Relaxed structures from a DFT study of a free-standing 1.07 nm thick (100) film of Cu (Fm-3m); 6 atomic layers, with 7.8 F atoms/nm² adsorbed in an ordered layer on the top face

They can include metastable forms, forms that only their symmetry keeps from distorting, and reference structures, such as a clean host or a free molecule. Many lattices were held, and may come from another functional.

A film (12 Cu and 1 F atoms), relaxed in PBEsol:
13
Lattice="2.5284 2.5284 0 -2.5284 2.5284 0 0 0 23.9" pbc="T T F"
Cu -1.254 1.267 7.477
Cu -1.254 3.795 7.476
Cu -2.521 2.531 9.201
Cu 0.007 2.53 9.201
Cu -1.263 1.265 10.99
Cu -1.261 3.793 10.997
Cu -0.003 2.528 12.773
Cu 2.526 2.529 12.772
Cu 1.261 1.264 14.561
Cu 1.258 3.792 14.57
Cu -0.008 2.53 16.324
Cu 2.52 2.526 16.324
F 1.213 1.259 17.573

A film (12 Cu and 1 F atoms), relaxed in PBEsol:
13
Lattice="2.5284 2.5284 0 -2.5284 2.5284 0 0 0 23.9" pbc="T T F"
Cu -1.17 1.217 7.572
Cu -1.17 3.743 7.573
Cu -2.44 2.48 9.299
Cu 0.099 2.48 9.299
Cu -1.173 1.22 11.089
Cu -1.172 3.741 11.086
Cu -2.446 2.481 12.865
Cu 0.101 2.481 12.865
Cu -1.172 1.23 14.652
Cu -1.172 3.734 14.654
Cu -2.408 2.459 16.406
Cu 0.07 2.461 16.412
F 1.367 3.149 17.744

A film (12 Cu and 1 F atoms), relaxed in PBEsol:
13
Lattice="2.5284 2.5284 0 -2.5284 2.5284 0 0 0 23.9" pbc="T T F"
Cu -1.249 1.269 7.517
Cu -1.249 3.796 7.517
Cu -2.523 2.531 9.243
Cu 0.015 2.53 9.242
Cu -1.263 1.267 11.029
Cu -1.263 3.788 11.034
Cu 0.001 2.524 12.808
Cu 2.515 2.525 12.809
Cu -1.275 3.778 14.594
Cu 1.252 3.797 14.6
Cu -0.035 2.545 16.35
Cu 0.003 0.015 16.358
F 1.235 1.667 17.65

A film (12 Cu and 1 F atoms), relaxed in PBEsol:
13
Lattice="2.5284 2.5284 0 -2.5284 2.5284 0 0 0 23.9" pbc="T T F"
Cu -1.255 1.267 7.505
Cu -1.254 3.795 7.505
Cu 0.005 0.006 9.23
Cu 0.006 2.528 9.231
Cu 1.266 1.266 11.022
Cu 1.261 3.794 11.016
Cu -0.006 2.526 12.797
Cu 2.523 2.533 12.795
Cu 1.261 1.264 14.579
Cu 1.25 3.793 14.589
Cu -0.021 2.538 16.343
Cu 2.506 2.517 16.34
F 1.052 1.256 17.602

A film (12 Cu and 1 F atoms), relaxed in PBEsol:
13
Lattice="2.5284 2.5284 0 -2.5284 2.5284 0 0 0 23.9" pbc="T T F"
Cu -1.245 1.269 7.528
Cu -1.243 3.799 7.527
Cu -2.515 2.539 9.251
Cu 0.013 2.527 9.251
Cu -1.265 1.267 11.04
Cu -1.253 3.795 11.04
Cu 0 0.01 12.817
Cu 0.001 2.518 12.816
Cu -1.25 3.79 14.604
Cu 1.248 3.79 14.605
Cu -0.017 2.553 16.363
Cu -0.017 5.023 16.362
F 0.335 1.258 17.763

A film (12 Cu and 1 F atoms), relaxed in r2SCAN:
13
Lattice="2.5284 2.5284 0 -2.5284 2.5284 0 0 0 23.9" pbc="T T F"
Cu 1.242 1.254 7.497
Cu 1.242 3.784 7.498
Cu -0.015 2.518 9.236
Cu 2.499 2.518 9.236
Cu 1.242 1.248 11.041
Cu 1.242 3.789 11.04
Cu -0.013 2.518 12.835
Cu 2.496 2.518 12.835
Cu -1.287 3.767 14.638
Cu 1.242 3.797 14.64
Cu -2.515 2.532 16.412
Cu -0.059 2.532 16.412
F 1.242 2.206 17.81
